Relaxed structures from a DFT study of these cases:
- Ba2SnO4 (I4/mmm)
- Ruddlesden-Popper Ba2SnO4; stress-free
- perovskite BaSnO3; stress-free
- rock-salt BaO; stress-free

They can include metastable forms, forms that only their symmetry keeps from distorting, and reference structures, such as a clean host or a free molecule. Many lattices were held, and may come from another functional. Learned potentials proposed many of the starting structures, and made any amorphous part.

A crystal, started in the Ruddlesden–Popper n = 1 structure (Ba2SnO4), relaxed in PBEsol with the lattice free:
{"group": "I4/mmm", "cell": {"a": 4.151, "c": 13.165}, "sites": [["Ba", "4e", 0, 0, 0.1459], ["O", "4c", 0, 0.5, 0], ["O", "4e", 0, 0, 0.3429], ["Sn", "2b", 0, 0, 0.5]]}

A crystal, started in the Ruddlesden–Popper n = 1 structure (Ba2SnO4), relaxed in r2SCAN+rVV10 with the lattice free:
{"group": "I4/mmm", "cell": {"a": 4.144, "c": 13.277}, "sites": [["Ba", "4e", 0, 0, 0.1464], ["O", "4c", 0, 0.5, 0], ["O", "4e", 0, 0, 0.3443], ["Sn", "2b", 0, 0, 0.5]]}

A crystal, started in the Ruddlesden–Popper n = 1 structure (Ba2SnO4), relaxed in LDA with the lattice free:
{"group": "I4/mmm", "cell": {"a": 4.108, "c": 13.064}, "sites": [["Ba", "4e", 0, 0, 0.1462], ["O", "4c", 0, 0.5, 0], ["O", "4e", 0, 0, 0.3428], ["Sn", "2b", 0, 0, 0.5]]}
